Relaxed structures from a DFT study of F2 adsorbed on Si0.5Ge0.5(100)-(2×1), with one Cl on each dimer atom

They can include metastable forms and reference structures, such as a clean host or a free molecule. Learned potentials proposed many of the starting structures, and made any amorphous part.

A slab (Cl8F2Ge28H16Si28), relaxed in r2SCAN+rVV10 with the first 32 atoms held:
82
Lattice="11.0667 0 0 0 11.0667 0 0 0 28" pbc="T T F"
H 3.596 0.844 5.008
H 9.13 0.837 5.006
H 4.705 1.918 5.013
H 10.255 1.961 5.027
H 0.814 3.579 5.035
H 6.37 3.603 5.013
H 1.926 4.693 5.019
H 7.489 4.716 5.039
H 9.122 6.337 5.039
H 3.593 6.367 5
H 4.722 7.495 5.027
H 10.248 7.492 5.04
H 0.82 9.111 5.042
H 6.348 9.117 5.04
H 1.931 10.231 5.012
H 7.464 10.232 5.009
Ge 2.767 0 5.954
Ge 8.3 0 5.954
Si 0 2.767 5.954
Ge 5.533 2.767 5.954
Ge 2.767 5.533 5.954
Si 8.3 5.533 5.954
Si 0 8.3 5.954
Si 5.533 8.3 5.954
Si 1.383 1.383 7.337
Ge 6.917 1.383 7.337
Si 4.15 4.15 7.337
Ge 9.683 4.15 7.337
Si 1.383 6.917 7.337
Si 6.917 6.917 7.337
Ge 4.15 9.683 7.337
Ge 9.683 9.683 7.337
Si 2.725 2.804 8.667
Si 0.047 5.514 8.697
Ge 5.537 5.533 8.717
Ge 2.753 8.28 8.736
Si 8.259 8.301 8.682
Si 5.546 11.048 8.709
Ge 0.002 0.043 8.757
Ge 8.331 2.743 8.779
Ge 4.114 1.382 9.986
Ge 9.66 6.898 9.987
Si 1.366 4.126 10.12
Si 6.937 4.163 10.06
Si 1.4 9.701 10.06
Si 9.715 1.4 10.216
Ge 4.163 6.922 10.209
Ge 6.905 9.665 10.156
Ge 5.537 2.773 11.366
Si 8.281 5.539 11.373
Ge 11.053 8.321 11.367
Si 2.77 11.056 11.374
Si 0.035 2.766 11.564
Ge 2.728 5.492 11.589
Si 5.538 8.307 11.629
Ge 8.338 11.06 11.613
Si 1.435 1.296 12.822
Si 6.97 6.845 12.845
Si 4.104 9.768 12.845
Ge 6.833 1.415 12.925
Ge 4.219 4.098 12.931
Ge 9.654 4.228 12.86
Ge 1.296 6.965 12.919
Si 9.775 9.63 12.897
Si 5.015 0.446 14.126
Ge 3.27 2.182 14.111
Ge 7.762 3.324 14.13
Si 6.038 5.093 14.122
Ge 8.819 7.774 14.082
Ge 2.25 8.88 14.094
Si 0.483 10.611 14.081
Si 10.556 6.029 14.15
Cl 11.054 0.086 15.991
Cl 5.554 5.622 16.038
Cl 5.499 11.002 16.046
Cl 2.724 2.685 16.141
Cl 11.021 5.509 16.069
Cl 8.218 8.314 16.099
Cl 2.764 8.389 16.133
Cl 8.271 2.842 16.174
F 10.393 8.342 17.66
F 0.435 8.374 18.55

A slab (Cl8F2Ge28H16Si28), relaxed in r2SCAN+rVV10 with the first 32 atoms held:
82
Lattice="11.0667 0 0 0 11.0667 0 0 0 28" pbc="T T F"
H 3.596 0.844 5.008
H 9.13 0.837 5.006
H 4.705 1.918 5.013
H 10.255 1.961 5.027
H 0.814 3.579 5.035
H 6.37 3.603 5.013
H 1.926 4.693 5.019
H 7.489 4.716 5.039
H 9.122 6.337 5.039
H 3.593 6.367 5
H 4.722 7.495 5.027
H 10.248 7.492 5.04
H 0.82 9.111 5.042
H 6.348 9.117 5.04
H 1.931 10.231 5.012
H 7.464 10.232 5.009
Ge 2.767 0 5.954
Ge 8.3 0 5.954
Si 0 2.767 5.954
Ge 5.533 2.767 5.954
Ge 2.767 5.533 5.954
Si 8.3 5.533 5.954
Si 0 8.3 5.954
Si 5.533 8.3 5.954
Si 1.383 1.383 7.337
Ge 6.917 1.383 7.337
Si 4.15 4.15 7.337
Ge 9.683 4.15 7.337
Si 1.383 6.917 7.337
Si 6.917 6.917 7.337
Ge 4.15 9.683 7.337
Ge 9.683 9.683 7.337
Si 5.525 0.029 8.694
Si 2.73 2.804 8.68
Si 0.078 5.496 8.706
Ge 5.534 5.525 8.722
Ge 2.758 8.257 8.736
Si 8.266 8.3 8.659
Ge 11.06 0.046 8.756
Ge 8.312 2.747 8.792
Ge 9.674 6.891 9.949
Ge 4.116 1.416 10.036
Si 1.393 9.682 10.032
Si 6.899 4.147 10.095
Ge 6.936 9.739 10.06
Si 9.706 1.409 10.22
Si 1.408 4.117 10.172
Ge 4.17 6.9 10.23
Si 8.286 5.546 11.327
Ge 11.06 8.292 11.342
Si 2.733 11.044 11.348
Ge 5.526 2.785 11.497
Si 5.548 8.436 11.476
Si 0.015 2.765 11.581
Ge 8.339 11.048 11.611
Ge 2.809 5.435 11.706
Si 7.032 7.05 12.623
Si 1.352 1.209 12.804
Si 4.088 9.759 12.785
Ge 9.61 4.244 12.857
Ge 1.276 6.912 12.895
Si 9.771 9.587 12.87
Ge 6.823 1.342 12.978
Ge 4.207 3.973 13.207
F 5.901 6.165 13.389
Ge 2.271 8.802 14.029
Ge 8.79 7.776 14.08
Si 0.483 10.495 14.078
Si 4.965 0.359 14.166
Ge 3.123 2.022 14.15
Ge 7.891 3.155 14.219
Si 10.517 6.038 14.153
Si 5.87 4.272 15.023
F 6.067 5.658 15.771
Cl 8.934 2.383 15.956
Cl 2.183 2.542 16.037
Cl 2.816 8.237 16.045
Cl 5.468 10.683 16.002
Cl 10.949 5.58 16.095
Cl 8.173 8.294 16.078
Cl 0.056 10.789 16.054
Cl 5.424 3.007 16.569
